Relaxed structures from a DFT study of a Ga vacancy near the interface of Al2O3 on GaN(0001)

They can include metastable forms and reference structures, such as a clean host or a free molecule. Learned potentials proposed many of the starting structures, and made any amorphous part.

A periodic cell (Al52Ga74H4N75O79, charge +1), relaxed in r2SCAN:
284
Lattice="11.4785 0 0 -0.4415 11.47 0 -0.3313 -0.3754 23.6772" pbc="T T T"
N 2.495 4.008 0.05
N 0.795 10.113 0.045
N 8.705 2.503 0.121
N 10.901 4.803 0.119
N 7.018 8.637 0.146
N 6.512 0.196 0.245
N 0.316 1.72 0.197
N 1.653 7.064 0.245
N 3.903 9.32 0.202
N 10.051 7.87 0.309
N 9.163 10.927 0.293
N 7.766 5.735 0.435
N 6.826 6.394 0.608
Ga 5.117 1.491 0.69
Ga 2.149 2.203 0.706
Ga 4.255 4.599 0.728
Ga 10.458 3.021 0.803
Ga 7.255 3.562 0.804
Ga 1.217 5.24 0.791
Ga 3.494 7.493 0.799
Ga 5.68 9.789 0.844
Ga 2.555 10.615 0.757
Ga 10.966 11.364 0.814
Ga 8.283 0.718 0.867
Ga 9.783 6.112 0.948
Ga 0.363 8.402 0.853
Ga 8.665 9.111 0.923
N 5.179 1.471 2.668
N 2.111 2.219 2.671
N 10.493 2.988 2.738
N 7.393 3.744 2.71
N 4.299 4.533 2.682
N 1.214 5.271 2.73
N 3.439 7.556 2.731
N 2.543 10.632 2.712
N 10.956 11.393 2.75
N 8.283 0.712 2.786
N 9.627 6.036 2.821
N 0.356 8.344 2.779
N 8.733 9.115 2.835
N 5.648 9.874 2.773
N 6.537 6.809 2.86
Ga 6.499 0.196 3.379
Ga 3.427 0.947 3.352
Ga 0.357 1.709 3.375
Ga 8.729 2.488 3.412
Ga 5.607 3.245 3.352
Ga 2.548 3.997 3.358
Ga 10.954 4.748 3.437
Ga 7.818 5.545 3.406
Ga 4.793 6.305 3.372
Ga 1.677 7.05 3.396
Ga 10.062 7.849 3.446
Ga 6.952 8.57 3.415
Ga 3.876 9.357 3.366
Ga 0.8 10.129 3.417
Ga 9.179 10.904 3.421
N 6.513 0.196 5.324
N 3.421 0.944 5.304
N 0.345 1.703 5.324
N 8.736 2.477 5.349
N 5.636 3.24 5.298
N 2.54 3.992 5.313
N 7.859 5.515 5.349
N 4.747 6.297 5.334
N 1.662 7.049 5.339
N 3.864 9.359 5.318
N 10.947 4.754 5.367
N 10.063 7.821 5.375
N 6.971 8.613 5.373
N 0.782 10.114 5.352
N 9.184 10.897 5.361
Ga 4.31 4.514 5.943
Ga 6.528 6.812 5.95
Ga 11.39 -0.077 6.005
Ga 8.281 0.685 5.984
Ga 5.182 1.458 5.957
Ga 2.104 2.21 5.978
Ga 10.508 2.967 6.002
Ga 7.401 3.745 5.978
Ga 1.232 5.269 6.002
Ga 9.613 6.032 5.995
Ga 3.43 7.574 5.963
Ga 0.35 8.33 6.006
Ga 8.739 9.109 6.002
Ga 5.631 9.88 5.97
Ga 2.546 10.632 5.978
N 8.288 0.672 7.931
N 5.172 1.455 7.899
N 2.093 2.203 7.935
N 7.407 3.74 7.921
N 4.313 4.513 7.881
N 9.607 6.025 7.937
N 6.54 6.821 7.901
N 3.423 7.579 7.908
N 8.764 9.099 7.946
N 5.626 9.891 7.917
N 2.528 10.629 7.923
N -0.079 -0.095 7.954
N 10.514 2.955 7.952
N 1.217 5.264 7.965
N 0.348 8.315 7.952
Ga 5.627 3.233 8.52
Ga 2.571 3.981 8.543
Ga 4.768 6.307 8.492
Ga 6.973 8.623 8.525
Ga 3.861 9.368 8.546
Ga 6.505 0.209 8.572
Ga 3.42 0.929 8.578
Ga 0.343 1.668 8.628
Ga 8.734 2.454 8.555
Ga 10.905 4.751 8.589
Ga 7.837 5.535 8.566
Ga 1.678 7.06 8.585
Ga 10.064 7.795 8.597
Ga 0.787 10.087 8.621
Ga 9.192 10.886 8.598
N 5.622 3.247 10.448
N 4.779 6.323 10.415
N 6.478 0.261 10.522
N 3.393 0.916 10.531
N 8.74 2.455 10.488
N 2.602 3.973 10.498
N 7.81 5.534 10.529
N 10.065 7.756 10.547
N 6.983 8.671 10.46
N 3.851 9.378 10.483
N 9.212 10.893 10.544
N 0.335 1.629 10.614
N 10.877 4.744 10.562
N 1.699 7.029 10.566
N 0.793 10.019 10.584
Ga 7.389 3.719 11.047
Ga 1.228 5.213 10.999
Ga 10.478 2.927 11.142
Ga 4.374 4.562 11.066
Ga 6.508 6.873 11.075
Ga 3.49 7.592 11.087
Ga 8.77 9.114 11.1
Ga 5.627 9.93 11.07
Ga 8.275 0.676 11.192
Ga 5.121 1.519 11.18
Ga 2.112 2.205 11.161
Ga 2.531 10.604 11.208
Ga 9.535 6.021 11.271
Ga 0.337 8.235 11.251
Ga -0.513 11.27 11.314
H 8.312 0.634 12.727
O 1.136 5.008 12.831
O 6.581 7.384 12.845
O 7.313 3.333 12.863
O 4.803 4.787 12.908
O 3.896 7.525 12.89
O 9.076 8.969 12.932
O 5.329 10.019 12.884
O 4.699 1.952 12.972
O 1.828 2.406 12.993
O 10.419 2.988 13.084
O 9.044 6.137 13.133
O -0.248 10.706 13.118
O 2.549 10.808 13.088
O 0.229 7.838 13.152
Al 5.613 3.304 13.731
Al 8.144 7.672 13.659
Al 0.559 3.555 13.77
Al 5.302 8.41 13.803
Al 8.744 2.882 13.868
Al 4.064 6.08 13.899
Al 0.873 6.373 13.912
Al 4.148 10.913 13.956
Al 10.575 9.188 14.076
Al 1.144 11.082 14.326
Al 2.936 2.325 14.388
O 2.462 6.19 14.741
O 8.692 1.328 14.774
O -0.243 5.243 14.829
Al 9.383 5.737 14.894
O 6.971 8.63 14.852
O 5.571 0.467 15.009
O 4.128 3.566 14.954
O 4.263 9.433 14.981
O 8.969 4.035 15.138
O 5.081 6.864 15.085
O 9.649 7.633 15.099
O 0.482 0.734 15.246
O 3.113 0.694 15.183
O 6.668 2.952 15.197
O 0.722 9.55 15.233
O 9.463 10.258 15.237
O 1.436 3.099 15.303
Al 10.198 0.513 15.387
Al 7.053 1.168 15.589
O 7.552 5.962 15.682
Al 7.971 9.652 15.929
Al 6.51 7.336 16.126
Al 7.453 4.223 16.215
Al 4.528 0.841 16.495
Al 2.49 6.528 16.471
Al 0.694 2.027 16.626
Al -0.059 5.159 16.617
O 7.255 11.088 16.564
Al 4.256 3.942 16.66
Al 4.114 9.188 16.669
O 10.374 1.553 16.814
O 0.775 6.686 16.806
O 9.795 5.836 16.929
O 2.672 8.22 16.877
Al 0.971 8.935 16.872
Al 9.605 7.627 17
O 7.968 8.292 17.086
O 6.161 1.448 17.213
O 5.859 4.503 17.236
O 3.806 2.354 17.282
O 3.156 5.182 17.398
O 5.364 8.085 17.372
O 10.744 8.906 17.44
O 0.176 3.669 17.504
O 4.001 10.766 17.489
O 8.497 3.825 17.717
Al 9.487 2.432 18.011
Al 7.12 0.332 18.078
O 1.535 1.434 18.172
O 1.535 9.811 18.472
Al 9.084 5.369 18.585
O 8.475 1.16 18.75
Al 3.241 2.292 18.952
Al 5.807 4.633 18.998
O 9.653 7.182 18.988
Al 5.068 7.674 19.067
Al 10.283 9.354 19.096
Al 1.543 -0.045 19.198
O 4.636 6 19.341
O 5.913 10.758 19.272
O -0.636 11.064 19.297
Al 0.299 3.489 19.367
Al 2.922 5.327 19.397
O 8.686 10.119 19.385
Al 4.098 10.634 19.39
O 10.519 2.24 19.47
O 2.142 3.676 19.451
O 10.655 4.952 19.469
O 7.447 5.24 19.501
O 1.632 6.622 19.465
O 3.743 8.788 19.484
O 3.403 0.588 19.621
Al 9.849 0.523 19.696
O 4.807 3.314 19.671
Al 1.921 8.434 19.664
Al -0.246 6.674 19.827
Al 7.12 9.644 19.882
O 6.468 8.058 20.008
O 0.073 8.502 20.082
O 1.576 -0.294 21.135
O 6.692 2.104 21.338
O 0.483 3.638 21.322
O 3.089 5.141 21.34
Al 7.562 5.178 21.258
O 9.295 0.666 21.426
O 3.97 10.594 21.351
Al 5.213 2.979 21.528
O 2.01 8.627 21.486
O 3.413 2.286 21.56
O 8.848 3.946 21.601
O 10.75 6.334 21.567
O 7.252 9.739 21.641
Al 3.166 0.447 21.677
O 5.855 4.827 21.686
Al 2.212 3.641 21.82
O 7.997 6.828 21.782
O 10.011 9.264 21.774
Al 0.462 9.591 21.782
Al 8.293 2.156 21.91
Al 10.556 4.549 21.901
O 4.815 7.562 21.858
Al 6.614 8.049 21.965
Al 3.647 8.964 22.022
Al 4.456 5.858 22.192
Al 9.601 7.533 22.164
Al 8.751 10.491 22.156
H 6.215 -0.228 22.901
H -0.041 1.324 22.853
H 1.318 6.726 22.902
N 3.078 0.511 23.652
N 5.219 2.936 23.666

A periodic cell (Al52Ga74H4N75O79, charge +1), relaxed in r2SCAN:
284
Lattice="11.4785 0 0 -0.4415 11.47 0 -0.3313 -0.3754 23.6772" pbc="T T T"
N 0.796 10.115 0.037
N 8.718 2.499 0.115
N 2.502 3.991 0.073
N 10.922 4.806 0.115
N 7.013 8.637 0.127
N 6.529 0.18 0.249
N 0.314 1.712 0.198
N 4.632 6.218 0.157
N 3.907 9.366 0.195
N 1.671 7.082 0.273
N 10.053 7.87 0.301
N 9.167 10.918 0.291
N 7.698 5.679 0.356
Ga 5.129 1.46 0.679
Ga 2.146 2.197 0.704
Ga 2.557 10.627 0.745
Ga 10.467 3.022 0.791
Ga 7.254 3.537 0.788
Ga 4.291 4.493 0.766
Ga 1.252 5.254 0.793
N 6.931 6.398 0.829
Ga 3.524 7.561 0.825
Ga 0.372 8.402 0.842
Ga 5.689 9.781 0.826
Ga 10.968 11.357 0.805
Ga 8.293 0.715 0.856
Ga 9.815 6.114 0.933
Ga 8.654 9.104 0.9
N 5.187 1.441 2.67
N 2.112 2.216 2.676
N 10.492 2.992 2.731
N 7.379 3.78 2.705
N 4.322 4.513 2.734
N 1.208 5.275 2.739
N 2.545 10.627 2.711
N 10.949 11.382 2.747
N 8.282 0.719 2.781
N 9.571 6.041 2.803
N 3.478 7.559 2.772
N 0.362 8.338 2.776
N 8.706 9.084 2.825
N 5.663 9.822 2.773
Ga 6.509 0.171 3.375
Ga 3.427 0.941 3.351
Ga 0.354 1.706 3.37
Ga 8.726 2.507 3.403
Ga 5.614 3.214 3.368
Ga 2.546 3.995 3.371
Ga 10.934 4.753 3.428
Ga 7.731 5.61 3.405
Ga 4.837 6.297 3.377
Ga 1.694 7.048 3.4
Ga 10.068 7.844 3.434
Ga 6.945 8.514 3.436
Ga 3.874 9.36 3.381
Ga 0.801 10.126 3.413
Ga 9.169 10.896 3.411
N 6.519 0.182 5.319
N 3.423 0.941 5.305
N 0.345 1.7 5.32
N 8.738 2.478 5.34
N 5.643 3.224 5.309
N 2.538 3.991 5.323
N 7.844 5.526 5.341
N 4.769 6.294 5.331
N 1.668 7.046 5.344
N 3.867 9.362 5.329
N 10.941 4.756 5.359
N 10.067 7.816 5.363
N 6.968 8.586 5.374
N 0.784 10.111 5.35
N 9.183 10.887 5.351
Ga 4.313 4.503 5.938
Ga 11.391 -0.079 6
Ga 8.285 0.683 5.975
Ga 5.185 1.444 5.96
Ga 2.104 2.205 5.98
Ga 10.51 2.965 5.998
Ga 7.403 3.741 5.973
Ga 1.229 5.268 6.003
Ga 9.612 6.032 5.988
Ga 6.527 6.802 5.997
Ga 3.435 7.574 5.96
Ga 0.355 8.328 6.002
Ga 8.748 9.101 5.996
Ga 5.631 9.874 5.972
Ga 2.545 10.633 5.983
N -0.074 -0.095 7.949
N 8.294 0.67 7.919
N 5.177 1.449 7.899
N 2.098 2.2 7.934
N 10.521 2.953 7.947
N 7.415 3.741 7.912
N 4.315 4.512 7.875
N 9.608 6.023 7.927
N 6.543 6.816 7.924
N 3.429 7.575 7.904
N 0.351 8.314 7.947
N 8.767 9.094 7.936
N 5.634 9.883 7.913
N 2.534 10.628 7.925
N 1.22 5.262 7.964
Ga 8.739 2.452 8.548
Ga 5.634 3.232 8.512
Ga 2.574 3.977 8.545
Ga 4.766 6.301 8.502
Ga 6.98 8.622 8.533
Ga 3.865 9.365 8.546
Ga 6.514 0.204 8.565
Ga 3.424 0.93 8.584
Ga 0.351 1.667 8.632
Ga 10.908 4.75 8.587
Ga 7.845 5.529 8.574
Ga 1.682 7.059 8.583
Ga 10.069 7.791 8.595
Ga 0.792 10.086 8.619
Ga 9.197 10.884 8.589
N 5.632 3.25 10.434
N 4.782 6.32 10.418
N 6.492 0.25 10.509
N 3.4 0.921 10.533
N 8.745 2.452 10.479
N 2.606 3.971 10.5
N 7.817 5.533 10.527
N 10.073 7.755 10.542
N 6.992 8.667 10.459
N 3.858 9.376 10.482
N 9.219 10.889 10.532
N 0.348 1.632 10.619
N 10.882 4.744 10.556
N 1.703 7.03 10.56
N 0.803 10.02 10.578
Ga 7.395 3.717 11.044
Ga 1.233 5.215 10.996
Ga 10.482 2.926 11.136
Ga 4.38 4.556 11.068
Ga 6.512 6.868 11.076
Ga 3.493 7.59 11.09
Ga 8.777 9.112 11.096
Ga 5.636 9.924 11.067
Ga 8.283 0.672 11.183
Ga 5.144 1.515 11.166
Ga 2.125 2.208 11.19
Ga 2.54 10.609 11.205
Ga 9.541 6.021 11.272
Ga 0.344 8.238 11.251
Ga -0.507 11.271 11.303
H 8.322 0.629 12.717
O 1.137 5.022 12.825
O 6.584 7.383 12.84
O 4.772 1.922 12.942
O 7.32 3.347 12.859
O 4.795 4.779 12.907
O 3.89 7.514 12.89
O 9.079 8.967 12.923
O 5.34 10.004 12.88
O 1.829 2.434 13.026
O 10.409 2.994 13.07
O 9.042 6.138 13.125
O -0.245 10.707 13.098
O 2.56 10.827 13.084
O 0.238 7.851 13.153
Al 5.609 3.293 13.721
Al 8.145 7.674 13.657
Al 0.525 3.586 13.774
Al 5.301 8.393 13.807
Al 8.739 2.881 13.861
Al 4.051 6.069 13.907
Al 0.868 6.379 13.916
Al 4.166 10.902 13.938
Al 10.578 9.193 14.066
Al 1.143 11.123 14.3
Al 2.858 2.37 14.482
O 8.677 1.326 14.76
O -0.263 5.226 14.796
O 2.45 6.196 14.752
Al 9.368 5.735 14.888
O 6.974 8.625 14.851
O 5.552 0.462 15.01
O 4.112 3.576 14.951
O 4.256 9.425 14.974
O 8.979 4.021 15.139
O 5.089 6.859 15.07
O 9.673 7.628 15.086
O 3.067 0.725 15.203
O 0.445 0.773 15.187
O 6.659 2.954 15.194
O 0.73 9.611 15.226
O 9.459 10.242 15.223
O 1.376 3.14 15.345
Al 10.17 0.497 15.369
Al 7.04 1.166 15.586
O 7.551 5.951 15.648
Al 7.971 9.643 15.936
Al 6.515 7.323 16.121
Al 7.465 4.213 16.22
Al 4.516 0.836 16.49
Al 2.447 6.505 16.494
Al 0.647 1.98 16.629
Al -0.1 5.063 16.588
O 7.263 11.091 16.561
Al 4.293 3.951 16.662
Al 4.094 9.167 16.664
O 10.353 1.441 16.846
O 9.777 5.822 16.904
O 0.766 6.52 16.873
O 2.614 8.221 16.86
Al 0.999 9.091 16.882
Al 9.646 7.619 16.987
O 7.994 8.273 17.074
O 6.156 1.441 17.207
O 5.888 4.509 17.247
O 3.81 2.362 17.258
O 3.208 5.195 17.399
O 5.355 8.07 17.357
O 10.786 8.908 17.427
O 0.022 3.574 17.506
O 3.985 10.759 17.468
O 8.513 3.81 17.712
Al 9.547 2.444 18.012
Al 7.141 0.354 18.078
O 1.53 1.413 18.136
O 1.556 9.857 18.479
Al 9.101 5.365 18.568
O 8.485 1.187 18.76
Al 3.252 2.307 18.929
Al 5.829 4.637 19.016
O 9.695 7.192 18.961
Al 5.086 7.684 19.071
Al 10.29 9.342 19.089
Al 1.542 -0.019 19.214
O 5.917 10.767 19.252
O -0.627 11.052 19.308
Al 0.3 3.479 19.379
O 2.124 3.678 19.365
Al 2.931 5.319 19.377
O 4.658 6.007 19.361
O 3.751 8.809 19.434
O 8.694 10.125 19.354
Al 4.099 10.65 19.367
O 10.54 2.219 19.506
O 10.672 4.952 19.465
O 7.484 5.249 19.483
O 1.661 6.637 19.464
O 3.402 0.609 19.607
O 4.807 3.304 19.642
Al 9.852 0.513 19.688
Al 1.942 8.444 19.652
Al -0.211 6.675 19.803
Al 7.129 9.654 19.857
O 6.526 8.053 19.955
O 0.096 8.511 20.072
O 1.579 -0.272 21.14
Al 7.596 5.171 21.24
O 6.71 2.092 21.321
O 0.519 3.652 21.321
O 3.103 5.118 21.275
O 3.976 10.62 21.331
O 9.304 0.654 21.426
Al 5.231 2.97 21.507
O 2.029 8.653 21.473
O 3.422 2.299 21.556
O 8.878 3.937 21.592
O 5.889 4.797 21.6
O 10.766 6.34 21.552
O 7.258 9.745 21.618
Al 3.172 0.465 21.67
O 4.828 7.638 21.742
O 8.004 6.825 21.781
O 10.016 9.26 21.761
Al 0.473 9.599 21.765
Al 8.31 2.15 21.893
Al 2.239 3.657 21.855
Al 10.581 4.555 21.887
Al 6.619 8.058 21.944
Al 4.503 5.897 22.046
Al 3.663 8.996 22.016
Al 9.611 7.53 22.15
Al 8.755 10.485 22.149
H 6.231 -0.248 22.905
H -0.036 1.314 22.853
H 1.37 6.743 22.93
N 3.077 0.517 23.65
N 5.237 2.866 23.66

A periodic cell (Al52Ga74H4N75O79, charge +1), relaxed in r2SCAN:
284
Lattice="11.4785 0 0 -0.4415 11.47 0 -0.3313 -0.3754 23.6772" pbc="T T T"
N 0.769 10.047 0.032
N 8.714 2.366 0.12
N 2.505 3.939 0.078
N 10.97 4.718 0.118
N 0.298 1.612 0.182
N 4.596 6.204 0.175
N 3.887 9.315 0.186
N 6.52 0.01 0.282
N 1.62 7.035 0.251
N 10.029 7.776 0.301
N 9.053 10.72 0.312
Ga 7.334 3.742 0.641
Ga 5.148 1.448 0.672
Ga 2.133 2.153 0.688
Ga 4.309 4.458 0.732
Ga 2.515 10.603 0.736
Ga 10.451 2.961 0.752
Ga 1.229 5.201 0.785
Ga 9.573 5.935 0.776
Ga 3.447 7.503 0.788
Ga 0.332 8.325 0.84
Ga 10.918 11.275 0.784
Ga 8.273 0.657 0.869
Ga 5.513 9.755 1.004
Ga 8.753 8.92 1.072
N 6.838 7.749 1.389
N 6.618 7.049 2.488
N 5.184 1.48 2.663
N 2.117 2.22 2.664
N 10.501 2.983 2.71
N 7.391 3.8 2.655
N 4.327 4.53 2.708
N 1.239 5.275 2.734
N 9.656 6.048 2.734
N 3.409 7.62 2.74
N 2.536 10.644 2.704
N 10.957 11.396 2.725
N 8.283 0.717 2.796
N 0.355 8.351 2.774
N 8.783 9.149 2.94
N 5.621 9.923 2.879
Ga 4.737 6.345 3.246
Ga 3.429 0.961 3.344
Ga 5.644 3.262 3.324
Ga 7.903 5.556 3.293
Ga 6.498 0.276 3.414
Ga 0.363 1.722 3.351
Ga 8.726 2.529 3.359
Ga 2.561 3.998 3.35
Ga 10.962 4.752 3.377
Ga 1.668 7.052 3.392
Ga 3.817 9.38 3.428
Ga 0.792 10.134 3.407
Ga 9.217 10.967 3.448
Ga 10.106 7.802 3.455
Ga 7.016 8.811 3.559
N 7.845 5.571 5.248
N 4.794 6.336 5.226
N 6.522 0.221 5.347
N 3.429 0.96 5.301
N 0.355 1.717 5.31
N 8.742 2.506 5.314
N 5.651 3.253 5.28
N 2.549 4.011 5.308
N 10.946 4.77 5.33
N 1.674 7.061 5.338
N 0.784 10.131 5.349
N 10.08 7.827 5.378
N 6.976 8.633 5.421
N 3.86 9.385 5.354
N 9.194 10.924 5.381
Ga 7.41 3.778 5.928
Ga 4.327 4.541 5.892
Ga 3.445 7.58 5.944
Ga -0.071 -0.049 6.017
Ga 8.294 0.726 5.987
Ga 5.181 1.49 5.962
Ga 2.111 2.231 5.973
Ga 10.515 2.985 5.977
Ga 1.23 5.279 5.986
Ga 9.615 6.039 5.968
Ga 6.533 6.815 5.953
Ga 0.37 8.344 6.009
Ga 8.788 9.131 6.02
Ga 5.613 9.922 6.003
Ga 2.537 10.664 5.995
N 4.32 4.543 7.84
N 8.299 0.698 7.926
N 5.176 1.479 7.899
N 2.101 2.224 7.93
N 10.525 2.971 7.935
N 7.421 3.771 7.877
N 9.609 6.039 7.91
N 6.547 6.835 7.884
N 3.436 7.589 7.888
N 8.779 9.117 7.947
N 5.634 9.909 7.927
N 2.534 10.654 7.933
N -0.065 -0.07 7.963
N 1.221 5.28 7.952
N 0.359 8.335 7.951
Ga 8.741 2.484 8.542
Ga 5.64 3.267 8.493
Ga 2.58 4.002 8.535
Ga 4.775 6.319 8.487
Ga 6.985 8.638 8.519
Ga 3.861 9.382 8.545
Ga 6.517 0.235 8.564
Ga 3.424 0.96 8.592
Ga 0.358 1.696 8.641
Ga 10.91 4.766 8.578
Ga 7.848 5.548 8.559
Ga 1.685 7.071 8.577
Ga 10.078 7.803 8.595
Ga 0.795 10.105 8.631
Ga 9.203 10.912 8.598
N 5.637 3.276 10.417
N 4.786 6.336 10.403
N 6.997 8.681 10.442
N 6.497 0.267 10.498
N 3.402 0.948 10.541
N 8.741 2.476 10.475
N 2.605 3.993 10.496
N 10.879 4.76 10.547
N 7.819 5.55 10.512
N 10.077 7.768 10.542
N 3.855 9.392 10.478
N 9.222 10.909 10.538
N 0.353 1.657 10.635
N 1.7 7.044 10.555
N 0.804 10.037 10.586
Ga 1.227 5.231 11.002
Ga 5.64 9.939 11.046
Ga 10.476 2.947 11.145
Ga 7.394 3.74 11.054
Ga 4.38 4.572 11.062
Ga 6.516 6.884 11.059
Ga 3.49 7.601 11.077
Ga 8.78 9.127 11.093
Ga 8.283 0.694 11.18
Ga 5.16 1.537 11.156
Ga 2.13 2.235 11.219
Ga 2.541 10.633 11.208
Ga -0.064 -0.179 11.31
Ga 9.54 6.033 11.27
Ga 0.346 8.253 11.259
H 8.314 0.654 12.712
O 1.086 5.042 12.83
O 6.59 7.396 12.819
O 4.845 1.899 12.938
O 7.318 3.392 12.875
O 4.752 4.765 12.908
O 3.875 7.506 12.872
O 9.083 8.973 12.92
O 5.353 10.007 12.859
O 1.84 2.482 13.061
O 10.386 3.013 13.078
O 9.033 6.137 13.123
O -0.244 10.717 13.1
O 2.558 10.864 13.086
O 0.228 7.869 13.167
Al 8.146 7.682 13.649
Al 5.6 3.301 13.74
Al 0.492 3.607 13.795
Al 5.291 8.384 13.779
Al 8.719 2.899 13.887
Al 4.015 6.065 13.901
Al 0.829 6.387 13.937
Al 4.183 10.919 13.897
Al 10.574 9.213 14.07
Al 1.135 11.157 14.311
Al 2.802 2.425 14.571
O 8.645 1.326 14.755
O -0.3 5.238 14.825
O 2.419 6.197 14.757
O 6.968 8.626 14.839
Al 9.332 5.729 14.897
O 4.221 9.427 14.916
O 5.522 0.46 15.022
O 4.116 3.587 14.998
O 5.092 6.851 15.018
O 9.65 7.611 15.101
O 0.398 0.801 15.161
O 3.014 0.763 15.232
O 6.653 2.974 15.221
O 8.987 4.007 15.192
O 0.711 9.647 15.249
O 9.438 10.235 15.224
Al 10.131 0.492 15.37
O 1.32 3.166 15.385
Al 7.012 1.173 15.589
O 7.531 5.928 15.641
Al 7.949 9.641 15.945
Al 6.501 7.31 16.079
Al 7.47 4.208 16.295
Al 4.478 0.837 16.491
Al 2.403 6.465 16.51
Al 0.598 1.945 16.645
Al -0.18 5.021 16.632
Al 4.031 9.167 16.593
O 7.242 11.093 16.572
Al 4.355 3.953 16.728
O 2.567 8.201 16.836
O 10.308 1.38 16.871
O 0.742 6.432 16.933
Al 0.972 9.108 16.903
O 9.719 5.814 16.987
Al 9.614 7.598 17.005
O 7.965 8.264 17.075
O 6.129 1.448 17.205
O 3.797 2.361 17.276
O 5.295 8.069 17.251
O 5.934 4.511 17.374
O 3.244 5.207 17.409
O 3.952 10.737 17.442
O -0.068 3.505 17.523
O 10.775 8.867 17.455
O 8.503 3.786 17.787
Al 7.13 0.392 18.081
O 1.491 1.352 18.116
Al 9.571 2.428 18.053
O 1.565 9.827 18.501
Al 9.061 5.328 18.706
O 8.485 1.163 18.797
Al 5.01 7.634 18.912
Al 3.292 2.299 18.965
O 9.698 7.221 19.049
Al 10.257 9.234 19.146
Al 1.511 -0.051 19.219
Al 5.896 4.613 19.208
O 5.879 10.804 19.246
O 2.125 3.652 19.321
Al 4.062 10.631 19.335
O -0.642 10.959 19.341
Al 0.307 3.43 19.396
Al 2.936 5.287 19.384
O 4.66 5.997 19.389
O 3.76 8.775 19.434
O 8.671 10.081 19.384
O 10.574 2.137 19.535
O 10.704 4.928 19.459
O 1.678 6.613 19.477
O 3.382 0.58 19.602
Al 9.853 0.448 19.705
O 4.805 3.243 19.66
O 7.542 5.184 19.731
O 6.506 8.058 19.688
Al 1.949 8.41 19.669
Al -0.191 6.626 19.836
Al 7.08 9.691 19.8
O 0.128 8.47 20.123
O 1.582 -0.321 21.148
O 6.709 2.028 21.346
O 0.553 3.591 21.304
O 3.083 5.088 21.275
O 3.99 10.594 21.321
O 9.253 0.501 21.437
Al 6.626 7.849 21.428
O 3.403 2.251 21.548
Al 5.226 2.902 21.54
O 8.993 3.727 21.527
O 5.805 4.728 21.527
O 2.075 8.617 21.488
O 10.755 6.26 21.574
O 7.172 9.538 21.621
Al 3.166 0.426 21.667
Al 7.618 5.006 21.685
O 9.991 9.192 21.746
O 7.991 6.858 21.758
O 4.93 7.603 21.798
Al 0.481 9.545 21.757
Al 8.325 2.045 21.904
Al 2.246 3.619 21.872
Al 10.603 4.444 21.913
Al 3.709 8.973 22.005
Al 4.49 5.83 22.088
Al 9.613 7.47 22.154
Al 8.685 10.34 22.151
H -0.04 1.231 22.837
H 1.307 6.687 22.908
H 5.746 11.054 22.938
N 3.087 0.47 23.65
N 5.254 2.812 23.649
N 7.676 4.975 23.605
